Relaxed point defects in AlAgBe2O4 (P-3m1)

Each is one defect in a periodic cell, named by the atoms that it adds and removes. Nearby atoms may have rearranged, and its site needn't be the most stable one. Unless it was free, the lattice is the bulk crystal's, which may come from another functional.

O in place of one Be atom (Ag12Al12Be23O49, charge +1, atomic moments summing to 0.8 μB), loosely relaxed in r2SCAN+rVV10:
96
Lattice="8.3558 4.8242 0 0 9.6485 0 0 0 10.4773" pbc="T T T"
Al 4.189 2.418 0.001
Al 2.794 4.834 0
Al 5.571 4.827 0.009
Al 1.391 7.222 -0.001
Al 8.352 9.644 0.012
Al 2.777 9.652 0.016
O 8.343 6.434 0.939
O 2.769 1.625 0.994
O 1.397 4.003 0.991
O 4.183 4.025 0.982
O 2.783 6.433 0.974
O 5.576 6.444 0.983
O 1.37 8.849 0.99
O 4.168 8.85 0.98
O 6.955 8.831 0.983
O 8.354 11.249 0.98
O 5.567 11.257 0.974
O 6.977 13.672 0.989
O 0.01 1.607 2.317
Be 4.194 4.031 2.619
Be 1.432 4.062 2.643
Be 0 6.413 2.618
Be 2.789 6.44 2.611
Be 5.519 6.449 2.629
Be 1.403 8.797 2.64
Be 4.163 8.854 2.619
Be 6.928 8.88 2.629
Be 5.574 11.249 2.611
Be 2.834 11.272 2.645
Be 6.949 13.613 2.639
O 0.001 4.813 3.109
O 5.58 4.83 3.115
O 2.828 4.87 3.099
O 1.408 7.184 3.099
O 4.128 7.253 3.096
O 2.772 9.657 3.111
O 5.534 9.684 3.097
O 6.948 12.005 3.098
O 4.236 12.075 3.103
O 6.691 7.391 3.237
O 1.682 2.586 3.283
O 8.348 14.147 3.27
Ag 0.005 4.809 5.237
Ag 2.803 4.83 5.221
Ag 5.587 4.833 5.236
Ag 1.403 7.222 5.223
Ag 4.177 7.236 5.224
Ag 2.781 9.654 5.24
Ag 5.573 9.652 5.225
Ag 6.969 12.049 5.222
Ag 4.199 12.066 5.223
Ag 1.422 2.424 5.292
Ag 6.972 7.232 5.267
Ag 0.007 9.635 5.284
O 4.181 2.415 7.349
O 0.002 0.005 7.379
O 1.389 2.408 7.381
O 2.789 4.824 7.35
O 5.578 4.828 7.361
O 1.391 7.23 7.353
O 4.174 7.238 7.358
O 6.966 7.234 7.383
O 5.565 9.649 7.359
O 8.355 9.639 7.368
O 2.779 9.651 7.372
O 6.964 12.056 7.353
Be 2.803 3.227 7.841
Be 5.554 8.049 7.838
Be 8.354 12.842 7.839
Be 1.391 5.622 7.853
Be 4.178 5.637 7.852
Be 6.962 5.635 7.86
Be 2.781 8.041 7.854
Be 8.347 8.041 7.863
Be 1.398 10.447 7.867
Be 6.957 10.446 7.853
Be 4.174 10.452 7.854
Be 5.578 12.865 7.852
O 1.374 0.814 9.51
O -0.001 3.198 9.509
O 2.809 3.232 9.474
O 5.58 3.224 9.488
O 1.391 5.613 9.491
O 4.185 5.635 9.488
O 6.976 5.636 9.506
O 2.767 8.047 9.492
O 5.54 8.056 9.475
O 6.958 10.441 9.489
O 4.161 10.464 9.492
O 8.352 12.835 9.474
Al 1.453 2.45 10.427
Al 6.895 7.274 10.424
Al 8.352 14.4 10.426
Al 4.159 7.243 10.474
Al 5.555 9.659 10.474
Al 6.957 12.047 10.476

O in place of one Be atom (Ag12Al12Be23O49, charge -1, atomic moments summing to 0.9 μB), loosely relaxed in r2SCAN+rVV10:
96
Lattice="8.3558 4.8242 0 0 9.6485 0 0 0 10.4773" pbc="T T T"
Al 1.363 2.393 0.041
Al 8.353 4.853 0.041
Al 6.991 7.215 0.023
O 4.166 4 0.949
O 0.008 6.445 0.95
O 2.79 6.43 0.948
O 8.345 6.434 0.909
O 5.571 11.247 0.948
O 1.402 4.034 0.974
O 5.545 6.41 0.967
O 1.4 8.835 0.972
O 4.178 8.84 0.964
O 6.965 8.868 0.97
O 2.792 11.248 0.972
O 6.952 13.646 0.973
Be 5.397 6.244 2.539
Be 7.032 9.078 2.544
Be 2.779 1.611 2.625
Be 4.149 3.945 2.592
Be 1.444 4.03 2.623
Be 2.788 6.428 2.586
Be 0.046 6.486 2.592
Be 1.384 8.841 2.624
Be 4.184 8.837 2.59
Be 5.57 11.25 2.586
Be 6.975 13.61 2.622
O 5.497 4.688 3.069
O 0.074 4.945 3.071
O 2.834 4.863 3.072
O 1.452 7.215 3.074
O 4.19 7.221 3.075
O 2.803 9.633 3.092
O 5.583 9.642 3.075
O 4.22 12.013 3.074
O 6.95 11.991 3.071
O 1.639 2.556 3.205
O 8.35 14.176 3.205
O 6.788 6.543 3.322
O 7.448 7.722 3.342
Ag 1.411 2.41 5.233
Ag 0.022 4.841 5.211
Ag 2.798 4.832 5.207
Ag 5.576 4.815 5.209
Ag 1.404 7.235 5.208
Ag 4.19 7.232 5.218
Ag 0.009 9.642 5.23
Ag 2.785 9.654 5.216
Ag 5.578 9.651 5.218
Ag 4.185 12.049 5.207
Ag 6.97 12.047 5.206
Ag 6.987 7.251 5.445
O 2.789 9.643 7.348
O 1.382 2.407 7.36
O 0.002 4.823 7.353
O 2.786 4.819 7.351
O 5.57 4.818 7.351
O 8.352 4.831 7.359
O 1.396 7.238 7.351
O 4.186 7.234 7.363
O 5.575 9.638 7.364
O 4.175 12.053 7.352
O 6.966 12.057 7.351
O 6.96 7.232 7.495
Be 2.776 3.206 7.848
Be 1.396 5.63 7.836
Be 4.178 5.619 7.84
Be 0.001 8.048 7.847
Be 2.785 8.041 7.839
Be 4.174 10.447 7.839
Be 6.968 10.452 7.841
Be 5.567 12.856 7.835
Be 1.389 0.802 7.857
Be 0.014 3.224 7.888
Be 6.959 5.606 7.886
Be 5.566 8.039 7.891
O 0.007 3.248 9.487
O 2.771 3.204 9.477
O 1.397 5.635 9.467
O 4.175 5.618 9.47
O 6.935 5.598 9.486
O 2.79 8.04 9.47
O 5.572 8.035 9.509
O 0 8.051 9.477
O 1.408 10.439 9.47
O 4.176 10.442 9.471
O 6.967 10.453 9.471
O 5.563 12.851 9.466
Al 0.014 4.83 10.459
Al 2.779 4.813 10.453
Al 5.568 4.802 10.457
Al 1.393 7.247 10.452
Al 4.174 7.23 10.454
Al 2.776 9.649 10.468
Al 5.57 9.648 10.455
Al 4.164 12.048 10.452
Al 6.966 12.064 10.453

O in place of one Al atom (Ag12Al11Be24O49, charge +1), loosely relaxed in r2SCAN+rVV10:
96
Lattice="8.3558 4.8242 0 0 9.6485 0 0 0 10.4773" pbc="T T T"
Al 4.191 2.42 0.002
Al 2.791 4.815 -0.001
Al 4.158 7.246 0.002
Al 5.559 9.638 -0.001
O 8.354 14.257 0.516
O 1.417 4.022 0.993
O 4.239 4.034 0.984
O 5.557 6.425 1.005
O 2.755 6.454 0.979
O 1.242 8.787 1.044
O 6.935 8.849 0.991
O 4.114 8.858 0.986
O 8.354 11.221 0.975
O 2.796 11.251 1.008
O 5.598 11.281 0.979
O 7.116 13.611 1.041
O 8.351 6.679 1.115
Be 2.785 1.618 2.625
Be 1.409 4.023 2.615
Be 4.196 4.029 2.614
Be 0 6.422 2.597
Be 2.78 6.438 2.608
Be 5.567 6.439 2.622
Be 4.159 8.853 2.614
Be 6.945 8.852 2.612
Be 5.57 11.262 2.609
Be 0.002 1.678 2.678
Be 1.362 8.852 2.759
Be 6.99 13.678 2.755
O 4.185 2.42 3.12
O -0.001 4.826 3.121
O 2.8 4.837 3.1
O 5.598 4.822 3.117
O 1.38 7.244 3.124
O 4.169 7.244 3.117
O 2.755 9.646 3.124
O 5.552 9.661 3.099
O 6.971 12.068 3.125
O 1.412 2.432 3.17
O 8.353 4.851 3.187
O 6.944 7.259 3.169
Ag 4.172 2.421 5.243
Ag 0 4.81 5.224
Ag 2.795 4.815 5.22
Ag 1.399 7.225 5.234
Ag 4.17 7.238 5.239
Ag 5.566 9.649 5.22
Ag 6.953 12.049 5.234
Ag 1.398 2.415 5.272
Ag 5.563 4.827 5.252
Ag 8.354 4.831 5.312
Ag 6.952 7.25 5.269
Ag 2.777 9.65 5.255
O 0 4.811 7.326
O 2.789 4.81 7.342
O 1.406 7.215 7.325
O 5.566 9.634 7.342
O 6.95 12.038 7.323
O 1.393 2.411 7.362
O 5.561 4.816 7.357
O 4.17 7.234 7.357
O 6.959 7.237 7.358
O 2.791 9.642 7.358
O 4.184 12.057 7.359
O 8.352 14.455 7.389
Be 1.399 5.603 7.834
Be 4.169 5.624 7.849
Be 0 8.01 7.843
Be 2.776 8.041 7.844
Be 6.954 10.424 7.835
Be 5.576 12.866 7.845
Be 1.392 0.804 7.911
Be 0 3.2 7.86
Be 2.788 3.209 7.87
Be 6.955 5.626 7.911
Be 5.562 8.035 7.87
Be 4.186 10.448 7.851
O 8.353 12.622 9.378
O 1.5 0.875 9.464
O 2.812 3.225 9.498
O 1.399 5.566 9.46
O 4.141 5.644 9.479
O 6.849 5.7 9.462
O 5.537 8.049 9.498
O 8.353 8.035 9.478
O 2.743 8.053 9.49
O 6.951 10.388 9.461
O 4.208 10.467 9.48
O 5.607 12.877 9.491
Al 5.58 4.871 10.393
Al 1.359 7.172 10.383
Al 2.769 9.696 10.398
Al 6.992 11.995 10.382
Al 1.378 2.373 10.469
Al 6.973 7.196 10.466
Al 8.354 9.607 10.476

O in place of one Al atom (Ag12Al11Be24O49, charge -1), loosely relaxed in r2SCAN+rVV10:
96
Lattice="8.3558 4.8242 0 0 9.6485 0 0 0 10.4773" pbc="T T T"
O 8.27 14.407 0.83
O 1.4 4.001 0.978
O 4.222 4.029 0.971
O 2.773 6.421 0.973
O 5.554 6.429 0.988
O 6.945 8.844 0.972
O 4.158 8.854 0.978
O 8.348 11.236 0.984
O 2.791 11.255 1.003
O 5.601 11.285 0.971
O 8.316 6.617 1.069
O 1.503 8.717 1.064
O 6.988 13.667 1.056
Be 2.788 1.61 2.618
Be 1.394 4.011 2.6
Be 4.185 4.021 2.599
Be 0 6.415 2.603
Be 2.778 6.424 2.596
Be 5.559 6.439 2.606
Be 4.17 8.849 2.601
Be 6.953 8.842 2.595
Be 5.574 11.261 2.599
Be 8.347 6.468 2.678
Be 1.412 8.82 2.687
Be 6.965 13.667 2.753
O 1.399 2.417 3.136
O 4.186 2.417 3.095
O 2.79 4.818 3.084
O 5.573 4.825 3.119
O 1.387 7.212 3.135
O 4.165 7.238 3.091
O 6.938 7.245 3.137
O 2.787 9.649 3.132
O 8.351 9.637 3.09
O 5.564 9.656 3.084
O 6.965 12.059 3.12
O 0.003 0.002 3.206
Ag 2.785 4.819 5.219
Ag 5.565 4.826 5.248
Ag 4.175 7.232 5.223
Ag 5.566 9.645 5.219
Ag 8.354 9.644 5.222
Ag 6.964 12.048 5.247
Ag 4.176 12.056 5.235
Ag 1.398 2.409 5.258
Ag 1.388 7.221 5.251
Ag 6.951 7.235 5.252
Ag 0.002 9.647 5.319
Ag 2.787 9.65 5.257
O 1.412 7.221 7.349
O 6.944 12.045 7.348
O 1.392 2.423 7.362
O 0 4.826 7.352
O 2.784 4.815 7.352
O 5.554 4.807 7.351
O 4.184 7.227 7.355
O 6.964 7.252 7.351
O 2.799 9.634 7.362
O 5.567 9.642 7.352
O 4.174 12.053 7.371
O 8.355 14.466 7.409
Be 0 3.215 7.847
Be 4.17 5.624 7.846
Be 2.787 8.034 7.846
Be 6.96 10.44 7.845
Be 5.571 12.859 7.842
Be 2.784 3.21 7.864
Be 1.392 5.619 7.853
Be 6.962 5.628 7.901
Be 0.002 8.03 7.897
Be 5.567 8.037 7.856
Be 1.39 10.447 7.919
Be 4.177 10.447 7.863
O 6.813 5.716 9.43
O 0.002 7.858 9.425
O 2.808 3.229 9.493
O 1.398 5.586 9.48
O 4.136 5.636 9.474
O 2.78 8.036 9.474
O 8.352 8.039 9.472
O 5.539 8.06 9.484
O 6.95 10.408 9.472
O 1.517 10.523 9.454
O 4.202 10.461 9.492
O 5.589 12.872 9.485
Al 1.379 2.357 10.436
Al 5.582 4.869 10.382
Al 1.357 7.234 10.413
Al 6.953 7.201 10.422
Al 2.734 9.664 10.431
Al 7.009 12.041 10.381
Al 2.783 4.815 10.472
Al 4.16 7.242 10.471
Al 5.562 9.647 10.472
Al 8.354 9.625 10.47
Al 4.184 12.061 10.475

O in place of one Al atom (Ag12Al11Be24O49, charge -3), loosely relaxed in r2SCAN+rVV10:
96
Lattice="8.3558 4.8242 0 0 9.6485 0 0 0 10.4773" pbc="T T T"
Al 1.344 2.331 0.01
Al 7.013 7.14 0.018
Al 1.327 7.342 0.025
O 4.118 4.03 0.944
O 5.553 11.209 0.949
O 2.811 1.625 1.001
O 6.428 3.816 1.045
O 1.4 4.036 0.969
O 2.784 6.414 0.965
O 5.544 6.43 0.988
O 4.223 8.848 0.97
O 6.953 8.849 0.967
O 8.343 11.211 0.986
O 0.013 1.817 1.091
O 1.681 8.754 1.108
O 7.871 13.751 1.196
Be 2.834 1.645 2.608
Be 0.047 1.663 2.616
Be 1.425 4.036 2.58
Be 4.227 4.058 2.566
Be 0.022 6.438 2.595
Be 2.796 6.455 2.577
Be 5.586 6.452 2.605
Be 1.474 8.874 2.626
Be 4.207 8.875 2.581
Be 6.984 8.852 2.579
Be 5.61 11.282 2.565
Be 7.139 13.691 2.629
O 1.468 2.468 3.136
O 4.238 2.457 3.074
O 0.026 4.825 3.091
O 2.819 4.853 3.084
O 5.602 4.881 3.134
O 1.411 7.231 3.135
O 4.182 7.269 3.086
O 6.958 7.275 3.137
O 5.605 9.675 3.087
O 7.009 12.058 3.12
O 2.871 9.703 3.155
O 0.118 0.093 3.306
Ag 1.413 2.435 5.241
Ag 4.201 2.432 5.202
Ag 0.018 4.828 5.219
Ag 2.802 4.838 5.21
Ag 5.586 4.839 5.229
Ag 1.411 7.245 5.236
Ag 4.185 7.254 5.213
Ag 6.976 7.255 5.242
Ag 5.585 9.658 5.215
Ag 6.975 12.073 5.221
Ag 2.812 9.662 5.256
Ag 0.036 0.03 5.36
O 1.375 2.418 7.349
O 2.772 4.817 7.344
O 5.543 4.805 7.332
O 1.403 7.224 7.34
O 4.179 7.226 7.345
O 5.561 9.635 7.35
O 4.145 12.038 7.333
O 6.93 12.042 7.324
O 6.96 7.24 7.351
O 2.786 9.626 7.355
O 8.347 9.651 7.352
O 8.344 14.461 7.43
Be 4.16 5.623 7.837
Be 5.54 12.844 7.821
Be 2.759 3.202 7.865
Be 1.38 5.632 7.871
Be 6.956 5.617 7.925
Be 2.778 8.032 7.862
Be 5.571 8.025 7.871
Be 8.347 8.034 7.863
Be 1.383 10.444 7.941
Be 4.159 10.435 7.864
Be 6.951 10.445 7.853
Be 8.344 12.849 7.911
O 5.518 3.193 9.415
O 6.814 5.682 9.45
O 8.333 12.676 9.422
O 2.773 3.224 9.471
O 1.385 5.612 9.476
O 4.123 5.644 9.452
O 2.783 8.036 9.466
O 5.556 8.036 9.478
O 8.347 8.037 9.468
O 4.184 10.441 9.473
O 6.944 10.419 9.463
O 1.521 10.523 9.457
Al 5.534 4.861 10.363
Al 6.978 12.079 10.421
Al 4.161 2.406 10.451
Al 2.749 4.827 10.454
Al 4.16 7.251 10.473
Al 5.572 9.627 10.454
Al 8.352 9.633 10.462
Al 2.721 9.658 10.471

O in place of one Al atom (Ag12Al11Be24O49, charge -2, atomic moments summing to 0.9 μB), loosely relaxed in r2SCAN+rVV10:
96
Lattice="8.3558 4.8242 0 0 9.6485 0 0 0 10.4773" pbc="T T T"
O 8.031 4.64 0.823
O 1.417 4.041 0.983
O 4.198 4.025 0.97
O 2.801 6.405 0.977
O 5.564 6.421 0.993
O 4.21 8.852 0.983
O 6.949 8.869 0.978
O 2.806 11.266 1.012
O 5.587 11.269 0.969
O 8.345 11.25 0.995
O 0.008 1.884 1.086
O 1.634 8.709 1.086
O 6.79 13.564 1.058
Be 0.007 1.644 2.621
Be 2.796 1.614 2.623
Be 1.401 4.012 2.597
Be 4.184 4.027 2.595
Be 0.006 6.419 2.609
Be 2.78 6.432 2.591
Be 5.565 6.442 2.608
Be 1.427 8.83 2.622
Be 6.962 8.839 2.591
Be 4.176 8.854 2.597
Be 5.579 11.257 2.594
Be 6.955 13.66 2.728
O 4.198 2.424 3.096
O 0.001 4.812 3.095
O 2.795 4.823 3.094
O 5.567 4.833 3.13
O 1.388 7.208 3.141
O 4.168 7.243 3.094
O 6.937 7.245 3.14
O 5.574 9.658 3.094
O 6.968 12.051 3.132
O 1.421 2.424 3.154
O 0.002 9.648 3.196
O 2.809 9.665 3.153
Ag 4.179 2.414 5.229
Ag 2.79 4.823 5.223
Ag 5.566 4.829 5.246
Ag 1.396 7.231 5.244
Ag 4.18 7.238 5.221
Ag 6.959 7.247 5.243
Ag 5.575 9.636 5.224
Ag 8.352 9.639 5.222
Ag 6.968 12.051 5.246
Ag 1.4 2.411 5.26
Ag 0.011 9.647 5.298
Ag 2.788 9.649 5.26
O 0.002 4.83 7.349
O 5.552 4.806 7.342
O 1.412 7.226 7.34
O 4.188 7.226 7.349
O 6.969 7.249 7.341
O 6.943 12.045 7.341
O 1.391 2.421 7.356
O 2.782 4.817 7.353
O 2.797 9.634 7.357
O 5.567 9.641 7.353
O 4.168 12.049 7.36
O 8.354 14.467 7.399
Be 4.171 5.625 7.845
Be 6.961 10.441 7.844
Be 5.563 12.855 7.835
Be 0.002 3.217 7.85
Be 2.777 3.208 7.867
Be 1.391 5.631 7.864
Be 6.962 5.628 7.903
Be 0.003 8.032 7.901
Be 2.79 8.035 7.852
Be 5.576 8.031 7.864
Be 1.39 10.447 7.931
Be 4.171 10.442 7.869
O 6.795 5.719 9.424
O 8.351 12.671 9.423
O 0.003 3.228 9.46
O 2.797 3.228 9.486
O 1.397 5.607 9.481
O 4.136 5.636 9.464
O 2.797 8.033 9.462
O 5.557 8.051 9.481
O 6.951 10.409 9.462
O 1.521 10.525 9.459
O 4.197 10.453 9.488
O 5.567 12.859 9.458
Al 5.563 4.858 10.379
Al 6.993 12.033 10.379
Al 1.366 2.353 10.467
Al 0.007 4.809 10.474
Al 2.778 4.823 10.468
Al 4.171 7.247 10.474
Al 6.998 7.184 10.46
Al 1.364 7.288 10.46
Al 5.57 9.639 10.468
Al 2.721 9.651 10.468
Al 4.173 12.056 10.471

Ag in place of one O atom (Ag13Al12Be24O47, charge +1), loosely relaxed in r2SCAN+rVV10:
96
Lattice="8.3558 4.8242 0 0 9.6485 0 0 0 10.4773" pbc="T T T"
O -0.001 1.611 1.025
O 1.393 4.016 0.981
O 4.167 3.998 0.981
O 0 6.41 0.984
O 2.795 6.409 0.98
O 5.564 6.42 0.984
O 1.409 8.818 1.025
O 4.188 8.822 0.981
O 6.962 8.84 0.981
O 2.791 11.244 0.985
O 5.561 11.233 0.98
O 6.946 13.643 1.025
Be 8.354 6.969 2.505
Be 1.876 8.55 2.504
Be 6.474 13.372 2.501
Be 4.087 3.99 2.611
Be 1.421 4.088 2.61
Be 2.841 6.347 2.61
Be 5.556 6.424 2.598
Be 4.264 8.813 2.61
Be 6.93 8.912 2.611
Be 2.796 11.248 2.598
Be 5.51 11.17 2.609
Be 8.354 11.226 2.599
O 1.424 2.485 3.077
O 2.782 4.808 3.114
O 5.473 4.793 3.078
O 1.451 7.146 3.077
O 4.185 7.215 3.099
O 6.927 7.309 3.078
O 2.879 9.618 3.079
O 5.568 9.633 3.114
O 8.353 9.643 3.099
O 4.168 12.04 3.099
O 6.901 11.971 3.075
Ag 8.352 14.453 3.109
Ag 0 4.808 5.245
Ag 4.182 7.22 5.245
Ag 4.173 12.043 5.245
Ag 1.382 2.374 5.252
Ag 2.786 4.804 5.257
Ag 5.597 4.803 5.253
Ag 1.385 7.24 5.255
Ag 6.976 7.199 5.252
Ag 2.761 9.628 5.254
Ag 5.571 9.627 5.257
Ag 6.973 12.065 5.254
Ag 0.001 9.632 5.526
O 1.396 2.388 7.401
O 0.002 4.801 7.372
O 2.788 4.807 7.374
O 5.578 4.811 7.399
O 1.389 7.221 7.4
O 4.175 7.221 7.371
O 6.965 7.213 7.399
O 2.783 9.635 7.399
O 5.573 9.631 7.374
O 4.185 12.046 7.372
O 6.972 12.045 7.402
O 0.002 9.631 7.585
Be 2.787 3.197 7.846
Be 1.393 5.611 7.847
Be 4.181 5.612 7.846
Be 5.572 8.022 7.846
Be 4.179 10.437 7.846
Be 6.966 10.436 7.847
Be 0.002 3.192 7.857
Be 6.962 5.612 7.909
Be 0.001 8.02 7.909
Be 2.781 8.027 7.857
Be 1.397 10.437 7.91
Be 5.579 12.851 7.857
O 2.791 3.201 9.486
O 1.391 5.606 9.486
O 4.173 5.616 9.486
O 6.954 5.618 9.545
O 0 8.014 9.546
O 2.777 8.029 9.503
O 5.565 8.026 9.486
O 8.355 8.014 9.504
O 1.401 10.442 9.546
O 4.182 10.441 9.486
O 6.964 10.43 9.486
O 5.578 12.853 9.504
Al 1.412 2.41 10.463
Al 0 4.806 10.461
Al 2.786 4.807 10.451
Al 5.548 4.818 10.462
Al 1.395 7.197 10.462
Al 4.177 7.22 10.461
Al 6.944 7.234 10.463
Al 0 9.633 10.461
Al 2.807 9.642 10.463
Al 5.57 9.631 10.451
Al 4.178 12.045 10.461
Al 6.96 12.021 10.462

Ag in place of one O atom (Ag13Al12Be24O47, charge +3), loosely relaxed in r2SCAN+rVV10:
96
Lattice="8.3558 4.8242 0 0 9.6485 0 0 0 10.4773" pbc="T T T"
O 0.001 1.605 1.024
O 1.391 4.005 1.002
O 4.178 4.001 1.001
O 0 6.413 0.993
O 2.787 6.417 1.002
O 5.567 6.418 0.991
O 1.404 8.821 1.021
O 4.178 8.827 1.001
O 6.965 8.83 1
O 2.789 11.243 0.992
O 5.569 11.242 1.003
O 6.953 13.645 1.024
Be 8.352 7.056 2.441
Be 1.954 8.503 2.435
Be 6.406 13.334 2.44
Be 4.076 3.984 2.623
Be 1.423 4.104 2.622
Be 2.857 6.338 2.622
Be 0.003 6.409 2.595
Be 5.561 6.422 2.593
Be 4.279 8.807 2.623
Be 6.931 8.926 2.623
Be 2.794 11.243 2.593
Be 5.497 11.162 2.622
Ag 0.007 9.627 2.974
O 1.395 2.441 3.114
O 2.783 4.808 3.138
O 5.523 4.789 3.111
O 1.428 7.195 3.11
O 4.187 7.214 3.114
O 6.954 7.268 3.11
O 2.827 9.613 3.11
O 5.57 9.634 3.138
O 8.354 9.649 3.121
O 4.163 12.037 3.122
O 6.925 12.021 3.115
Ag 1.374 2.377 5.249
Ag 0.001 4.812 5.258
Ag 2.78 4.798 5.272
Ag 5.588 4.807 5.256
Ag 1.384 7.233 5.258
Ag 4.184 7.217 5.254
Ag 6.973 7.206 5.257
Ag 2.769 9.625 5.255
Ag 5.573 9.636 5.272
Ag 4.172 12.04 5.258
Ag 6.976 12.064 5.25
Ag 8.353 14.454 5.497
O 1.392 2.384 7.367
O 0.001 4.8 7.368
O 2.786 4.806 7.372
O 5.58 4.81 7.378
O 1.387 7.223 7.381
O 4.174 7.221 7.371
O 6.965 7.21 7.38
O 2.778 9.634 7.378
O 5.571 9.632 7.373
O 4.184 12.046 7.367
O 6.972 12.05 7.368
O 0.002 9.63 7.563
Be 6.965 10.428 7.85
Be 2.791 3.202 7.851
Be 1.392 5.606 7.852
Be 4.175 5.617 7.851
Be 6.961 5.612 7.902
Be 0.004 8.02 7.9
Be 2.784 8.024 7.858
Be 5.564 8.023 7.852
Be 8.354 8.018 7.856
Be 1.397 10.433 7.9
Be 4.182 10.438 7.852
Be 5.575 12.852 7.856
O 0.001 3.186 9.503
O 2.793 3.203 9.49
O 1.391 5.601 9.491
O 4.17 5.617 9.491
O 6.953 5.617 9.534
O 2.773 8.031 9.505
O 5.562 8.028 9.492
O 1.402 10.442 9.532
O 4.185 10.442 9.491
O 6.964 10.427 9.489
O 8.354 12.837 9.533
O 5.583 12.855 9.503
Al 0 9.633 10.433
Al 1.417 2.408 10.455
Al 0 4.803 10.467
Al 2.785 4.808 10.461
Al 5.547 4.823 10.455
Al 1.391 7.191 10.453
Al 4.173 7.222 10.467
Al 6.939 7.233 10.454
Al 2.809 9.648 10.454
Al 5.571 9.633 10.461
Al 4.182 12.046 10.466
Al 6.964 12.015 10.455

Ag in place of one O atom (Ag13Al12Be24O47, charge -1), loosely relaxed in r2SCAN+rVV10:
96
Lattice="8.3558 4.8242 0 0 9.6485 0 0 0 10.4773" pbc="T T T"
O 5.533 6.439 0.945
O 6.938 8.875 0.945
O 1.417 4.047 0.953
O 4.184 4.025 0.967
O -0.001 6.426 0.968
O 2.784 6.433 0.964
O 1.404 8.81 0.953
O 4.17 8.85 0.97
O 2.821 11.265 0.953
O 5.571 11.259 0.964
O 6.952 13.635 0.952
Ag 8.351 6.436 1.513
Be 2.788 1.624 2.596
Be 1.402 4.024 2.595
Be 4.184 4.028 2.597
Be 2.781 6.435 2.599
Be 5.561 6.449 2.589
Be 1.38 8.836 2.595
Be 6.944 8.844 2.589
Be 4.165 8.852 2.599
Be 8.352 11.248 2.598
Be 5.567 11.26 2.6
Be 6.965 13.659 2.593
O 1.431 2.44 3.109
O 4.186 2.42 3.078
O 2.792 4.836 3.079
O 5.57 4.831 3.056
O 1.39 7.226 3.078
O 4.16 7.246 3.079
O 6.908 7.268 3.075
O 8.351 9.646 3.057
O 2.775 9.655 3.064
O 5.554 9.66 3.079
O 6.957 12.05 3.079
O 8.351 14.425 3.105
Be 8.313 6.45 3.664
Ag 4.172 2.423 5.21
Ag 2.795 4.808 5.209
Ag 5.595 4.842 5.197
Ag 1.383 7.24 5.21
Ag 4.203 7.238 5.208
Ag 5.583 9.628 5.208
Ag 8.354 9.62 5.198
Ag 2.769 9.659 5.199
Ag 6.983 12.064 5.209
Ag 0.009 0.012 5.386
Ag 1.391 2.403 5.381
Ag 7.003 7.215 5.417
O 0.002 4.834 7.344
O 2.789 4.827 7.346
O 5.564 4.818 7.343
O 1.4 7.23 7.347
O 4.175 7.235 7.344
O 2.798 9.642 7.34
O 5.571 9.652 7.344
O 4.188 12.059 7.348
O 6.963 12.057 7.345
O 1.424 2.424 7.511
O 6.933 7.255 7.548
O 0.006 9.616 7.516
Be 2.804 3.224 7.844
Be 1.396 5.626 7.831
Be 4.18 5.628 7.829
Be 0.003 8.022 7.845
Be 2.786 8.038 7.83
Be 4.181 10.455 7.83
Be 6.965 10.452 7.829
Be 5.574 12.864 7.83
Be 0 3.23 7.854
Be 6.952 5.623 7.854
Be 5.555 8.05 7.85
Be 1.409 10.444 7.851
O 2.836 3.246 9.467
O 0.006 3.28 9.458
O 1.398 5.633 9.466
O 4.17 5.632 9.464
O 6.912 5.593 9.458
O 0 7.981 9.467
O 2.784 8.034 9.465
O 5.511 8.076 9.471
O 1.449 10.422 9.455
O 4.182 10.457 9.465
O 6.956 10.458 9.463
O 5.57 12.858 9.466
Al 1.437 2.436 10.33
Al 6.918 7.263 10.318
Al 0.002 9.598 10.328
Al 0 4.83 10.471
Al 2.794 4.834 10.459
Al 5.566 4.822 10.47
Al 1.395 7.224 10.46
Al 4.163 7.241 10.459
Al 2.789 9.646 10.472
Al 5.559 9.661 10.46
Al 6.96 12.049 10.459
Al 4.191 12.065 10.46
